Relaxed point defects in TaZn2Cu3O6 (C2/m)

Each is one defect in a periodic cell, named by the atoms that it adds and removes. Nearby atoms may have rearranged, and its site needn't be the most stable one. Unless it was free, the lattice is the bulk crystal's, which may come from another functional.

Cu in place of one O atom (Cu25O47Ta8Zn16, charge -4, atomic moments summing to 0.8 μB), loosely relaxed in r2SCAN:
96
Lattice="10.709 0 -0.0002 -1.7891 9.2521 5.7826 -1.7891 -9.2521 5.7826" pbc="T T T"
Ta 0.059 -0.019 0.096
Ta 5.278 0.145 0.423
O 4.506 -1.609 1.036
O 9.76 -1.501 0.996
O 7.175 -0.018 1.042
O 9.903 1.494 1.044
O 1.524 -0.258 1.239
Cu 4.122 2.075 1.67
Cu 2.601 0.394 2.75
Cu 6.349 2.603 2.68
Cu 1.82 -3.128 2.845
Cu 9.6 -1.513 2.82
Cu 4.379 -4.53 2.945
Cu 7.123 -3.109 2.863
Cu 4.424 -1.576 2.903
Cu 7.196 0.023 2.899
Cu 9.78 1.506 2.871
Cu 2.102 2.909 2.87
Cu 4.384 4.228 2.885
Cu 4.916 0.815 3.266
O 1.612 -5.899 4.58
O -0.89 -4.547 4.635
O -1.013 -1.379 4.647
O 7.043 3.172 4.615
O 1.733 6.077 4.606
O 7.129 -6.079 4.742
O 7.022 -3.127 4.701
O 1.681 -3.044 4.664
O 1.801 0.065 4.68
O -0.975 1.506 4.702
O 1.766 3.136 4.737
O 4.497 4.609 4.747
O -0.801 4.68 4.659
O 7.098 6.122 4.686
O 4.488 -4.742 4.8
O 4.349 -1.629 4.772
O 7.201 0.017 4.765
O 4.505 1.564 5.022
Zn 1.045 -7.713 5.576
Zn 3.465 -6.29 5.586
Ta 3.522 0.003 5.584
Ta 6.243 4.603 5.626
Zn 6.277 -7.742 5.686
Zn 8.857 -3.034 5.658
Zn 0.884 -1.471 5.713
Zn 8.888 3.125 5.66
Ta 0.938 4.627 5.651
Zn 3.627 6.227 5.689
Zn 6.189 7.731 5.675
Zn 8.921 -6.115 5.772
Ta 0.812 -4.531 5.78
Zn 6.212 -1.56 5.778
Ta 8.91 0.029 5.767
Zn -1.781 6.174 5.826
Zn 0.911 7.703 5.778
Ta 6.199 -4.673 5.881
Zn 3.482 -3.065 5.901
Zn 0.9 1.565 5.857
Zn 3.572 3.1 6.024
Zn 6.238 1.524 6.056
O -0.071 -2.955 6.721
O -0.009 3.185 6.736
O 7.956 -4.473 6.805
O 8.051 -1.402 6.848
O 5.227 -0.114 6.84
O 7.95 4.625 6.759
O 0.067 6.065 6.794
O 5.427 6.059 6.817
O -0.146 -5.775 6.884
O 2.374 -4.368 6.895
O 5.348 -3.17 6.851
O 2.682 -1.354 6.857
O -0.141 0.041 6.868
O 2.695 1.449 6.883
O 8.081 1.521 6.873
O 5.473 3.234 6.909
O 2.532 4.659 6.869
O 5.725 -6.081 6.992
Cu -0.159 3.301 8.546
Cu -2.624 -4.419 8.622
Cu -0.095 -2.941 8.563
Cu 7.991 4.665 8.593
Cu 5.386 -2.998 8.661
Cu 8.018 -1.561 8.672
Cu 2.608 -1.33 8.718
Cu 0.148 -0.112 8.7
Cu 5.322 -0.124 8.66
Cu 2.647 1.311 8.719
Cu -2.593 1.57 8.723
Cu 5.468 3.246 8.719
O -2.707 -1.469 10.502
O 0.159 -0.082 10.548
O 5.511 0.022 10.468
O 2.595 -1.385 10.568
O 2.639 1.38 10.563
O -2.596 1.455 10.578

Cu in place of one Zn atom (Cu25O48Ta8Zn15, charge -1), loosely relaxed in r2SCAN:
96
Lattice="10.709 0 -0.0002 -1.7891 9.2521 5.7826 -1.7891 -9.2521 5.7826" pbc="T T T"
Ta 5.352 0.002 0
O 4.491 -1.47 1.044
O 9.87 -1.481 1.029
O 1.692 0.02 1.067
O 7.043 -0.013 1.059
O 9.788 1.401 1.114
O 4.532 1.473 1.06
Cu -0.881 -4.542 2.847
Cu 4.507 -4.627 2.899
Cu 1.785 -3.095 2.943
Cu 7.154 -3.097 2.869
Cu -0.883 -1.528 2.866
Cu 4.456 -1.544 2.873
Cu 1.772 0.001 2.898
Cu 7.153 -0.009 2.892
Cu 4.454 1.545 2.89
Cu 9.749 1.508 2.929
Cu 1.814 3.066 2.937
Cu 7.161 3.081 2.87
O 6.999 -6.124 4.643
O 1.715 -6.1 4.732
O 4.563 -4.627 4.728
O -0.754 -4.524 4.664
O 7.12 -3.164 4.701
O 4.404 -1.454 4.699
O -0.946 -1.448 4.704
O 1.869 -0.007 4.73
O 7.225 -0.025 4.726
O 4.406 1.467 4.719
O 7.091 3.149 4.695
O 4.526 4.633 4.708
O 1.725 6.085 4.741
O 7.065 6.094 4.665
O 1.753 -3.156 4.773
O -0.934 1.486 4.755
O 1.727 3.164 4.76
O -0.797 4.644 4.765
Cu 8.881 -6.173 5.705
Ta 6.245 4.636 5.718
Ta -1.79 -9.158 5.787
Zn 0.908 -7.712 5.793
Zn 6.218 -7.723 5.763
Zn 3.566 -6.126 5.768
Ta 0.818 -4.669 5.814
Ta 6.322 -4.672 5.762
Zn -1.786 -3.077 5.782
Zn 3.568 -3.125 5.769
Zn 0.908 -1.572 5.778
Zn 6.231 -1.574 5.779
Ta -1.786 -0.013 5.786
Ta 3.57 -0.021 5.783
Zn 0.898 1.539 5.794
Zn 6.239 1.533 5.76
Zn -1.787 3.094 5.783
Zn 3.568 3.078 5.777
Ta 0.891 4.638 5.844
Zn -1.788 6.199 5.783
Zn 3.568 6.175 5.781
Zn 0.857 7.718 5.768
Zn 6.273 7.715 5.789
O 5.418 -6.107 6.827
O 2.577 -4.628 6.831
O 5.381 -3.16 6.785
O -0.085 -0.021 6.836
O 5.27 -0.006 6.832
O 2.73 1.47 6.837
O 8.068 1.487 6.809
O 5.406 3.158 6.792
O 7.926 4.643 6.803
O 5.409 6.084 6.82
O 0.109 -6.118 6.903
O 7.901 -4.523 6.903
O 0.02 -3.154 6.86
O 2.738 -1.455 6.862
O 8.079 -1.448 6.861
O 0.046 3.15 6.865
O 2.606 4.632 6.851
O 0.068 6.097 6.894
Cu 5.358 -3.101 8.616
Cu -2.623 1.504 8.634
Cu 5.299 3.058 8.61
Cu 2.629 -4.626 8.66
Cu -2.689 -4.54 8.72
Cu -0.015 -3.095 8.693
Cu 2.676 -1.544 8.688
Cu 8.01 -1.531 8.699
Cu -0.013 -0.007 8.67
Cu 5.367 -0.002 8.663
Cu 2.676 1.544 8.666
Cu -0.014 3.092 8.691
O -2.658 1.4 10.45
O -2.74 -1.481 10.536
O 2.638 -1.47 10.517
O 0.087 -0.01 10.502
O 5.443 0.018 10.494
O 2.598 1.467 10.496

Cu in place of one Ta atom (Cu25O48Ta7Zn16, charge -4), loosely relaxed in r2SCAN:
96
Lattice="10.709 0 -0.0002 -1.7891 9.2521 5.7826 -1.7891 -9.2521 5.7826" pbc="T T T"
O 4.484 -1.487 1.025
O 4.485 1.487 1.026
O 9.752 -1.654 1.092
O 1.815 0 1.109
O 6.988 -0.001 1.103
O 9.744 1.658 1.096
Cu 1.77 -3.063 2.946
Cu 7.172 -3.071 2.888
Cu 9.747 -1.647 2.882
Cu 4.379 -1.514 2.857
Cu 1.868 -0.001 2.898
Cu 7.147 0.001 2.909
Cu 4.383 1.512 2.858
Cu 9.74 1.651 2.884
Cu 1.769 3.068 2.949
Cu 7.174 3.065 2.889
O 7.047 -6.011 4.635
O 7.049 6.011 4.632
O 1.754 -6.05 4.714
O -0.8 -4.589 4.731
O 4.541 -4.614 4.715
O 7.087 -3.121 4.72
O -0.957 -1.456 4.717
O 4.383 -1.458 4.693
O 1.855 0 4.749
O 7.212 0 4.739
O -0.957 1.458 4.717
O 4.383 1.457 4.693
O 7.088 3.118 4.722
O -0.8 4.589 4.731
O 4.54 4.612 4.715
O 1.755 6.047 4.714
O 1.747 -3.114 4.773
O 1.745 3.115 4.776
Zn 0.772 -7.802 5.791
Zn 6.358 -7.799 5.768
Zn 8.917 -6.303 5.781
Zn 3.564 -6.172 5.781
Ta 0.867 -4.664 5.779
Ta 6.266 -4.666 5.771
Zn 3.566 -3.094 5.778
Zn 8.919 -3.082 5.78
Zn 0.893 -1.548 5.792
Zn 6.238 -1.547 5.768
Ta 3.565 0 5.777
Ta 8.92 -0.001 5.78
Zn 0.893 1.547 5.793
Zn 6.239 1.547 5.772
Zn -1.789 3.081 5.783
Zn 3.567 3.094 5.78
Ta 0.866 4.665 5.782
Ta 6.267 4.664 5.772
Zn 3.566 6.172 5.781
Zn -1.789 6.301 5.782
Zn 0.774 7.8 5.792
Zn 6.356 7.799 5.775
O 5.377 -6.046 6.842
O 2.596 -4.611 6.84
O 7.934 -4.593 6.824
O 0.044 -3.12 6.835
O 5.388 -3.119 6.78
O 8.087 -1.459 6.843
O -0.081 -0.001 6.821
O 5.275 0 6.809
O 8.087 1.456 6.845
O 0.045 3.12 6.835
O 5.387 3.119 6.784
O 2.596 4.612 6.841
O 7.933 4.592 6.825
O 5.381 6.051 6.84
O 0.087 -6.008 6.924
O 2.75 -1.456 6.864
O 2.75 1.456 6.864
O 0.088 6.006 6.922
Cu 5.363 -3.063 8.607
Cu 5.363 3.066 8.611
Cu -2.681 -4.629 8.669
Cu 2.672 -4.626 8.669
Cu -0.043 -3.072 8.666
Cu -2.61 -1.658 8.677
Cu 2.752 -1.511 8.699
Cu -0.015 0.001 8.65
Cu 5.258 -0.001 8.662
Cu 2.75 1.511 8.7
Cu -2.613 1.651 8.679
Cu -0.041 3.069 8.666
Cu -2.682 4.628 8.67
Cu 2.674 4.625 8.67
O -2.614 -1.664 10.467
O 2.643 -1.488 10.53
O 0.14 0.002 10.456
O 5.312 -0.003 10.453
O 2.646 1.486 10.532
O -2.618 1.66 10.468
Ta 1.776 -0.001 11.56
Cu 7.128 0 11.563

Cu in place of one Ta atom (Cu25O48Ta7Zn16, charge -3, atomic moments summing to 1 μB), relaxed in r2SCAN:
96
Lattice="10.709 0 -0.0002 -1.7891 9.2521 5.7826 -1.7891 -9.2521 5.7826" pbc="T T T"
O 4.459 -1.475 1.021
O 1.687 -0.002 1.044
O 4.459 1.475 1.022
O 9.774 -1.631 1.077
O 6.981 -0.001 1.105
O 9.756 1.651 1.089
Cu 1.782 -3.079 2.94
Cu 7.154 -3.085 2.891
Cu 9.771 -1.607 2.873
Cu 4.408 -1.53 2.858
Cu 1.732 -0.003 2.86
Cu 7.125 0.003 2.915
Cu 4.41 1.529 2.859
Cu 9.761 1.619 2.88
Cu 1.781 3.078 2.941
Cu 7.155 3.081 2.894
O 7.043 -6.016 4.643
O 7.047 6.016 4.642
O 1.753 -6.059 4.714
O -0.802 -4.601 4.727
O 4.539 -4.615 4.718
O 7.088 -3.127 4.724
O -0.96 -1.458 4.707
O 4.391 -1.453 4.693
O 1.87 -0.001 4.714
O 7.204 0.001 4.745
O -0.959 1.459 4.713
O 4.393 1.453 4.695
O 7.09 3.125 4.727
O -0.799 4.592 4.728
O 4.541 4.615 4.718
O 1.76 6.052 4.711
O 1.747 -3.119 4.767
O 1.749 3.115 4.768
Zn 0.781 -7.788 5.78
Zn 6.349 -7.788 5.78
Zn 8.918 -6.285 5.784
Zn 3.565 -6.169 5.781
Ta 0.87 -4.66 5.78
Ta 6.261 -4.66 5.777
Zn -1.789 -3.082 5.779
Zn 3.565 -3.091 5.779
Zn 0.893 -1.546 5.778
Zn 6.238 -1.546 5.777
Ta 3.566 0 5.778
Ta 8.92 -0.001 5.779
Zn 0.894 1.545 5.78
Zn 6.24 1.545 5.784
Zn -1.788 3.081 5.784
Zn 3.566 3.09 5.781
Ta 0.872 4.659 5.779
Ta 6.263 4.66 5.773
Zn 3.567 6.169 5.782
Zn -1.788 6.283 5.776
Zn 0.783 7.787 5.777
Zn 6.349 7.788 5.782
O 5.373 -6.053 6.846
O 2.591 -4.615 6.84
O 7.933 -4.596 6.831
O 0.043 -3.126 6.83
O 5.384 -3.116 6.788
O 8.09 -1.459 6.847
O -0.073 -0.001 6.812
O 5.26 0 6.843
O 0.045 3.126 6.833
O 5.386 3.12 6.79
O 2.594 4.615 6.841
O 7.935 4.602 6.831
O 5.381 6.059 6.842
O 0.087 -6.015 6.914
O 2.74 -1.453 6.863
O 2.741 1.452 6.865
O 8.092 1.457 6.853
O 0.089 6.013 6.913
Cu 5.351 -3.076 8.615
Cu 0.004 0 8.642
Cu 5.349 3.082 8.616
Cu -2.682 -4.628 8.671
Cu 2.671 -4.626 8.671
Cu -0.022 -3.085 8.663
Cu -2.632 -1.619 8.68
Cu 2.724 -1.528 8.699
Cu 5.397 -0.001 8.697
Cu 2.724 1.528 8.7
Cu -2.639 1.607 8.688
Cu -0.019 3.082 8.665
Cu -2.683 4.627 8.671
Cu 2.672 4.625 8.671
O -2.625 -1.654 10.47
O 2.672 -1.476 10.536
O 0.148 0.001 10.452
O 5.442 0 10.513
O 2.672 1.476 10.536
O -2.642 1.631 10.483
Ta 1.776 -0.001 11.56
Cu 7.131 -0.001 11.561

Zn in place of one O atom (Cu24O47Ta8Zn17, charge +2), loosely relaxed in r2SCAN:
96
Lattice="10.709 0 -0.0002 -1.7891 9.2521 5.7826 -1.7891 -9.2521 5.7826" pbc="T T T"
O 9.894 -1.448 1.046
O 7.04 -0.026 1.023
O 4.485 -1.44 1.053
O 4.523 1.428 1.07
O 9.924 1.398 1.051
Zn 2.541 1.246 1.4
Cu 1.486 -0.328 2.749
Cu 9.781 -4.681 2.935
Cu 4.415 -4.611 2.914
Cu 1.778 -3.092 2.915
Cu 7.09 -3.107 2.936
Cu 4.539 -1.559 2.897
Cu -0.851 -1.532 2.876
Cu 7.066 -0.062 2.862
Cu -0.823 1.445 2.889
Cu 4.665 1.548 2.915
Cu 7.087 3.098 2.933
Cu 1.761 3.223 2.935
Cu 4.474 4.569 2.921
Cu 9.805 4.645 2.906
O 1.797 -6.011 4.65
O 1.872 -0.043 4.611
O 4.54 -4.631 4.745
O 1.719 -3.17 4.744
O -0.968 -1.537 4.702
O 4.436 -1.519 4.726
O 7.225 -0.069 4.685
O -0.946 1.454 4.718
O 4.425 1.485 4.726
O -0.846 4.673 4.735
O 1.804 6.069 4.688
O 7.065 -6.161 4.784
O -0.791 -4.706 4.762
O 7.082 -3.165 4.771
O 1.728 3.14 4.754
O 7.082 3.128 4.764
O 4.537 4.592 4.755
O 7.084 6.108 4.795
Ta 3.517 -0.022 5.646
Ta 8.887 -0.026 5.706
Ta 0.904 4.698 5.668
Zn 3.554 -6.185 5.819
Ta 0.885 -4.617 5.818
Ta 6.225 -4.635 5.783
Zn 3.571 -3.091 5.837
Zn 8.905 -3.1 5.824
Zn 0.882 -1.538 5.752
Zn 6.208 1.511 5.81
Zn 0.863 1.557 5.847
Zn -1.787 3.076 5.844
Ta 6.22 4.584 5.79
Zn 3.544 6.153 5.836
Zn 6.181 -7.694 5.91
Zn -1.8 -6.172 5.858
Zn 6.24 -1.56 5.906
Zn 3.535 3.077 5.881
Zn -1.807 6.122 5.871
Zn 6.173 7.637 5.882
Zn 0.692 7.966 6.435
O 0.035 -3.171 6.845
O 2.724 -1.466 6.816
O -0.073 -0.04 6.77
O 5.245 -0.021 6.793
O 2.719 1.41 6.82
O 8.04 1.422 6.815
O 0.027 3.191 6.791
O 0.075 -6.154 6.876
O 5.371 -6.095 6.888
O 2.569 -4.669 6.868
O 7.938 -4.646 6.86
O 5.397 -3.207 6.906
O 8.125 -1.449 6.911
O 5.38 3.155 6.901
O 2.523 4.638 6.871
O 7.903 4.605 6.892
O 0.036 6.101 6.866
O 5.354 6.056 6.888
Cu 2.667 -1.538 8.646
Cu 0.081 -0.271 8.574
Cu 5.283 0.006 8.61
Cu 7.72 1.451 8.62
Cu 0.139 3.359 8.591
Cu 5.309 -3.152 8.738
Cu 0.029 -3.046 8.666
Cu 2.696 1.489 8.657
Cu 5.343 3.04 8.73
Cu -2.501 -1.459 8.767
Zn -0.888 1.592 9.959
O 0.096 -0.02 10.414
O 5.348 -0.04 10.445
O 2.617 -1.509 10.487
O -2.766 1.468 10.494
O 2.596 1.477 10.497
O -2.566 -1.373 10.631
Ta 6.968 -0.037 11.391
Ta 1.758 -0.034 11.457

Zn in place of one O atom (Cu24O47Ta8Zn17, charge -2), loosely relaxed in r2SCAN:
96
Lattice="10.709 0 -0.0002 -1.7891 9.2521 5.7826 -1.7891 -9.2521 5.7826" pbc="T T T"
Ta 0.253 0.046 0.27
O 9.89 -1.556 1.031
O 7.1 -0.039 1.027
O 9.777 1.572 0.99
O 4.544 -1.523 1.066
O 4.589 1.364 1.119
Zn 2.47 -1.446 1.218
Zn 2.542 1.04 1.369
Cu -0.875 -1.547 2.843
Cu -0.829 1.444 2.835
Cu -0.835 -4.611 2.895
Cu 1.681 -3.313 2.942
Cu 7.087 -3.055 2.912
Cu 4.64 -1.565 2.921
Cu 1.225 -0.07 2.906
Cu 7.08 -0.055 2.855
Cu 1.522 2.454 2.934
Cu 7.086 3.113 2.901
Cu 4.563 4.606 2.879
Cu 4.571 1.523 2.952
O 1.813 5.985 4.611
O 1.64 -6.13 4.72
O 7.019 -6.033 4.675
O -0.813 -4.625 4.726
O 4.496 -4.643 4.692
O 7.042 -3.123 4.745
O -1.032 -1.489 4.656
O 4.424 -1.451 4.734
O 7.149 -0.028 4.688
O -1.023 1.476 4.672
O 7.086 3.143 4.733
O 4.576 4.614 4.716
O -0.829 4.665 4.686
O 7.126 6.05 4.701
O 1.727 -3.158 4.766
O 1.888 -0.057 4.779
O 4.405 1.457 4.766
O 1.708 3.073 4.757
Ta 0.936 4.649 5.634
Zn 6.319 -7.782 5.671
Zn 3.523 -3.105 5.735
Zn 0.87 -1.547 5.685
Ta 8.861 0.011 5.677
Zn 3.577 6.139 5.745
Zn -1.706 6.254 5.662
Zn 6.366 7.742 5.74
Zn 3.523 -6.221 5.755
Zn 8.899 -6.131 5.803
Ta 6.185 -4.653 5.774
Zn 8.884 -3.067 5.788
Ta 3.532 -0.035 5.817
Zn 6.204 1.538 5.793
Zn -1.776 3.099 5.793
Zn 3.567 3.082 5.77
Ta 6.278 4.643 5.814
Ta 3.602 9.184 5.762
Ta 0.823 -4.659 5.895
Zn 6.219 -1.545 5.875
Zn 0.889 1.546 5.867
O -0.123 -0.007 6.715
O 2.586 -4.711 6.831
O 7.885 -4.579 6.817
O 5.323 -3.155 6.82
O 0.036 -3.013 6.781
O 8.036 1.458 6.785
O 0.016 3.139 6.807
O 5.384 3.154 6.825
O 2.574 4.625 6.813
O 5.362 -6.056 6.859
O 2.774 -1.506 6.893
O 8.077 -1.422 6.866
O 5.26 -0.009 6.899
O 2.75 1.465 6.888
O 7.942 4.611 6.853
O 0.034 5.915 6.879
O 5.417 6.068 6.868
O -0.13 -5.706 7.089
Cu 0.099 -0.154 8.5
Cu 7.947 -4.585 8.645
Cu 0.039 -2.94 8.61
Cu 7.723 1.514 8.577
Cu 5.319 3.076 8.644
Cu -0.053 3.213 8.642
Cu 2.627 4.603 8.644
Cu 5.298 -3.136 8.653
Cu 2.759 -1.647 8.708
Cu -2.681 -1.388 8.717
Cu 5.495 -0.015 8.742
Cu 2.76 1.565 8.715
O 0.399 0.005 10.261
O -2.977 1.589 10.385
O 2.734 -1.539 10.539
O -2.68 -1.316 10.542
O 5.595 -0.035 10.582
Zn -1.056 1.328 10.558
O 2.696 1.492 10.554

Zn in place of one O atom (Cu24O47Ta8Zn17, charge -4), loosely relaxed in r2SCAN:
96
Lattice="10.709 0 -0.0002 -1.7891 9.2521 5.7826 -1.7891 -9.2521 5.7826" pbc="T T T"
Ta 5.362 -0.001 0.118
Ta 0.09 0.023 0.241
O 9.748 -1.552 0.972
Zn 2.428 -1.419 1.003
O 7.134 -0.096 1.044
O 9.717 1.545 0.998
O 4.53 -1.46 1.123
O 4.85 1.493 1.174
Zn 2.101 0.819 1.96
Cu 7.287 -3.057 2.839
Cu 9.68 -1.549 2.821
Cu -0.197 1.008 2.793
Cu 7.164 3.228 2.837
Cu 1.769 -3.34 2.887
Cu 7.202 -0.12 2.86
Cu 1.814 3.082 2.908
Cu 3.831 -0.89 2.989
Cu 4.089 1.576 2.973
Cu 1.328 -0.891 3.218
O 4.497 -4.664 4.64
O -0.847 -4.602 4.61
O -0.932 1.42 4.599
O -0.83 4.635 4.617
O 4.56 4.622 4.637
O 1.853 6.06 4.639
O 7.115 6.091 4.626
O 1.632 -6.251 4.694
O 7.119 -6.067 4.655
O 1.766 -3.166 4.721
O 7.083 -3.117 4.661
O -1.089 -1.533 4.671
O 4.491 -1.544 4.74
O 7.161 0.003 4.684
O 7.134 3.158 4.666
O 4.495 1.623 4.848
O 1.767 3.067 4.769
O 1.686 -0.117 5.043
Zn 0.747 -7.991 5.397
Ta 3.579 0.005 5.507
Ta 0.918 4.652 5.51
Ta 0.833 -4.677 5.6
Ta 6.222 -4.621 5.602
Ta 8.916 0.01 5.587
Ta 6.225 4.647 5.639
Zn 6.29 7.759 5.602
Zn 6.259 -7.761 5.721
Zn -1.768 6.206 5.713
Zn 3.574 -6.207 5.785
Zn 8.893 -6.189 5.841
Zn 3.55 -3.095 5.834
Zn 6.253 1.543 5.841
Zn -1.782 3.088 5.793
Zn 3.559 6.226 5.821
Zn -1.809 -3.04 5.867
Zn 6.241 -1.516 5.889
Zn 0.892 1.535 5.932
Zn 3.573 3.07 5.996
Zn 0.986 -1.497 6.293
O 7.96 4.663 6.736
O 5.446 -5.997 6.798
O 2.556 -4.688 6.753
O 7.92 -4.577 6.751
O 5.419 -3.19 6.773
O 0.053 -3.1 6.772
O 5.224 0.015 6.807
O 8.058 1.48 6.761
O 0.033 3.15 6.767
O 5.475 3.223 6.826
O 2.577 4.642 6.778
O 0.055 5.888 6.804
O 5.418 6.04 6.793
O -0.1 -5.719 6.89
O 2.895 -1.486 6.888
O 8.042 -1.415 6.861
O -0.263 0.019 6.875
O 2.756 1.42 6.863
Cu 2.605 -4.723 8.594
Cu 7.983 -4.563 8.576
Cu 0.043 -3.184 8.606
Cu 5.404 -3.132 8.592
Cu 7.831 1.457 8.59
Cu -0.034 3.13 8.614
Cu 5.476 3.076 8.634
Cu 2.547 4.56 8.602
Cu 8.005 4.708 8.566
Cu 2.837 -1.46 8.708
Cu 7.959 -1.399 8.713
Cu -0.001 0.008 8.653
Cu 5.386 0.036 8.653
Cu 2.79 1.429 8.69
O 0.34 0.081 10.402
O -2.874 1.484 10.419
O 2.675 -1.491 10.528
O 5.526 0.019 10.491
O 2.724 1.482 10.521
O -2.76 -1.397 10.552

Zn in place of one O atom (Cu24O47Ta8Zn17, charge +1, atomic moments summing to 0.8 μB), loosely relaxed in r2SCAN:
96
Lattice="10.709 0 -0.0002 -1.7891 9.2521 5.7826 -1.7891 -9.2521 5.7826" pbc="T T T"
O 9.879 -1.449 1.045
O 7.026 -0.037 1.038
O 4.507 -1.454 1.076
O 4.526 1.427 1.078
O 9.873 1.392 1.073
Zn 2.534 1.258 1.311
Cu 1.473 -0.276 2.724
Cu 4.407 -4.604 2.917
Cu 1.794 -3.095 2.906
Cu 7.083 -3.094 2.943
Cu 4.566 -1.566 2.914
Cu -0.874 -1.514 2.871
Cu 7.06 -0.103 2.874
Cu -0.841 1.414 2.904
Cu 4.653 1.532 2.918
Cu 7.085 3.114 2.938
Cu 1.787 3.206 2.943
Cu 4.471 4.604 2.933
Cu 9.798 4.653 2.91
O 1.875 -0.039 4.597
O 1.831 -5.995 4.674
O 4.543 -4.627 4.749
O 1.727 -3.159 4.735
O -0.993 -1.535 4.691
O 4.43 -1.521 4.739
O 7.222 -0.091 4.695
O -0.941 1.457 4.731
O 4.428 1.481 4.731
O -0.843 4.693 4.737
O 1.824 6.035 4.653
O 7.055 -6.161 4.785
O -0.805 -4.715 4.768
O 7.082 -3.167 4.777
O 1.74 3.138 4.758
O 7.085 3.135 4.767
O 4.545 4.596 4.766
O 7.079 6.103 4.793
Zn 0.869 -1.555 5.721
Ta 3.509 -0.025 5.655
Ta 8.894 -0.017 5.739
Ta 0.91 4.707 5.678
Zn 3.55 -6.182 5.847
Ta 0.894 -4.646 5.774
Ta 6.227 -4.639 5.777
Zn -1.799 -3.097 5.833
Zn 6.211 1.503 5.795
Zn -1.783 3.078 5.849
Ta 6.227 4.589 5.807
Zn 3.546 6.159 5.838
Zn 6.173 -7.708 5.931
Zn -1.805 -6.188 5.883
Zn 3.561 -3.095 5.854
Zn 6.24 -1.559 5.914
Zn 0.866 1.557 5.85
Zn 3.538 3.077 5.866
Zn -1.8 6.148 5.862
Zn 6.175 7.647 5.89
Zn 0.719 7.999 6.437
O 0.043 -3.169 6.815
O 2.72 -1.456 6.821
O -0.063 -0.064 6.756
O 5.238 -0.019 6.797
O 2.718 1.414 6.824
O 8.016 1.418 6.798
O 0.039 3.209 6.766
O 0.079 -6.135 6.888
O 5.367 -6.091 6.893
O 7.935 -4.654 6.865
O 2.563 -4.643 6.885
O 5.396 -3.207 6.906
O 8.123 -1.454 6.917
O 5.381 3.152 6.903
O 2.536 4.643 6.872
O 7.916 4.611 6.893
O 0.062 6.128 6.854
O 5.363 6.054 6.897
Cu 0.071 -3.05 8.634
Cu 0.094 -0.325 8.588
Cu 5.294 0.019 8.613
Cu 7.68 1.467 8.634
Cu 0.183 3.395 8.585
Cu 5.301 -3.164 8.737
Cu 2.642 -1.537 8.652
Cu 2.662 1.49 8.662
Cu 5.355 3.026 8.733
Cu -2.694 4.524 8.72
Cu -2.501 -1.431 8.77
Zn -0.883 1.578 9.731
O 5.334 -0.034 10.447
O 2.627 -1.518 10.495
O 0.069 -0.078 10.473
O 2.592 1.476 10.503
O -2.586 -1.383 10.633
O -2.769 1.473 10.561
Ta 1.738 -0.033 11.44
Ta 6.971 -0.019 11.377

Zn in place of one O atom (Cu24O47Ta8Zn17, charge -1, atomic moments summing to 0.8 μB), loosely relaxed in r2SCAN:
96
Lattice="10.709 0 -0.0002 -1.7891 9.2521 5.7826 -1.7891 -9.2521 5.7826" pbc="T T T"
Ta 0.201 0.019 0.251
O 9.841 -1.572 1.022
O 9.842 1.58 1.008
O 4.486 -1.488 1.085
O 7.072 -0.039 1.051
O 4.523 1.4 1.117
Zn 2.482 -1.357 1.185
Zn 2.414 1.246 1.43
Cu 9.822 -1.591 2.84
Cu -0.733 1.504 2.836
Cu 1.673 -3.235 2.929
Cu 7.09 -3.057 2.92
Cu 4.625 -1.557 2.937
Cu 1.24 -0.186 2.906
Cu 7.048 -0.104 2.876
Cu 4.582 1.502 2.949
Cu 7.086 3.117 2.903
Cu 4.503 4.592 2.87
Cu 1.629 3.129 2.971
O 1.816 5.97 4.622
O 1.658 -6.169 4.684
O 7.006 -6.059 4.671
O -0.815 -4.636 4.694
O 4.505 -4.646 4.716
O -1.008 -1.511 4.66
O 7.163 -0.051 4.701
O -0.962 1.449 4.657
O 7.082 3.139 4.73
O 4.565 4.605 4.707
O -0.813 4.662 4.684
O 7.091 6.055 4.702
O 1.744 -3.155 4.757
O 7.059 -3.136 4.757
O 4.434 -1.467 4.756
O 1.882 -0.041 4.76
O 4.407 1.442 4.759
O 1.723 3.07 4.795
Zn 6.298 -7.772 5.747
Zn 8.874 -6.149 5.688
Zn 0.873 -1.558 5.745
Ta 8.882 -0.003 5.663
Ta 0.922 4.685 5.696
Zn 8.958 6.232 5.651
Zn 6.318 7.734 5.726
Zn 3.553 -6.213 5.794
Ta 0.863 -4.672 5.763
Ta 6.21 -4.651 5.77
Zn 3.553 -3.102 5.778
Zn 8.901 -3.077 5.817
Ta 3.532 -0.035 5.813
Zn 6.21 1.526 5.786
Zn -1.776 3.099 5.759
Zn 3.564 3.074 5.782
Ta 6.253 4.634 5.812
Zn 3.57 6.151 5.755
Ta 3.576 9.213 5.78
Zn 6.236 -1.548 5.914
Zn 0.889 1.537 5.877
O -0.115 -0.028 6.732
O 8.063 1.456 6.745
O 2.568 -4.706 6.814
O 7.92 -4.622 6.81
O 5.349 -3.174 6.841
O 0.043 -3.114 6.778
O 0.015 3.15 6.794
O 5.378 3.139 6.82
O 2.57 4.638 6.838
O 7.945 4.62 6.822
O 5.397 -6.083 6.864
O -0.036 -5.896 6.945
O 2.743 -1.508 6.887
O 8.105 -1.431 6.872
O 5.252 -0.013 6.906
O 2.751 1.453 6.897
O 0.024 5.981 6.87
O 5.387 6.05 6.874
Cu 0.09 -0.187 8.519
Cu 7.74 1.502 8.533
Cu -2.673 -4.655 8.638
Cu 0.053 -3.048 8.606
Cu 5.299 3.025 8.64
Cu -0.037 3.195 8.62
Cu -2.63 4.662 8.644
Cu 5.275 -3.135 8.664
Cu 2.709 -1.629 8.712
Cu -2.629 -1.382 8.723
Cu 2.766 1.563 8.726
Cu 2.647 4.604 8.667
Cu 5.476 0.009 8.754
O 0.359 -0.021 10.287
O -2.98 1.555 10.339
O 2.689 -1.527 10.551
O -2.673 -1.321 10.552
O 5.561 -0.016 10.604
Zn -1.075 1.285 10.564
O 2.673 1.486 10.566
